Relaxed point defects in Pt3In5 (R-3m)

Each is one defect in a periodic cell, named by the atoms that it adds and removes. Nearby atoms may have rearranged, and its site needn't be the most stable one. Unless it was free, the lattice is the bulk crystal's, which may come from another functional.

One Pt vacancy (In35Pt20), relaxed in r2SCAN:
55
Lattice="-2.2653 -6.5393 9.3796 -6.7958 -1.3079 -9.3796 0 0 -28.1387" pbc="T T T"
In -6.788 -3.914 -30.891
In -2.256 -1.307 -29.077
Pt -6.795 -3.903 -28.164
Pt 0 0 -28.124
In -4.525 -2.614 -27.192
In -6.792 -3.919 -25.417
In 0 0 -25.375
Pt -6.809 -6.533 -24.379
Pt -4.528 -2.608 -24.413
In -2.223 -1.292 -23.478
In -4.526 -5.217 -23.439
Pt -6.832 -3.934 -22.473
Pt -2.255 -3.904 -22.481
In -6.808 -6.538 -21.512
In -4.539 -2.632 -21.492
In 0 0 -19.764
In -6.805 -3.918 -19.699
In -2.269 -3.932 -19.697
Pt -6.815 -6.549 -18.784
Pt -4.533 -2.621 -18.755
In -4.534 -5.243 -17.807
In -2.267 -1.313 -17.813
In -6.802 -6.538 -16.037
In -4.534 -2.624 -16.024
Pt -4.529 -5.247 -15
Pt -2.26 -1.314 -15.034
In -2.273 -3.968 -14.098
In -6.81 -3.927 -14.06
In 0 0 -14.06
Pt -6.768 -6.565 -13.094
Pt -4.519 -2.634 -13.101
In -4.526 -5.243 -12.132
In -2.275 -1.293 -12.112
In -6.796 -6.55 -10.32
In -4.536 -2.608 -10.318
Pt -4.513 -5.243 -9.405
Pt -2.269 -1.303 -9.375
In -6.784 -3.921 -8.428
In -2.269 -3.919 -8.433
In 0 0 -8.429
In -4.529 -5.237 -6.657
In -2.271 -1.301 -6.644
Pt -2.273 -3.925 -5.654
Pt -6.783 -3.915 -5.62
Pt 0 0 -5.644
In -6.786 -6.55 -4.68
In -4.565 -2.587 -4.719
Pt -4.522 -5.195 -3.714
Pt -2.287 -1.309 -3.722
In -2.247 -3.923 -2.733
In 0 0 -2.729
In -4.521 -5.226 -0.94
Pt -2.259 -3.923 0.004
In -6.804 -6.531 0.952
In -2.257 -3.922 2.735
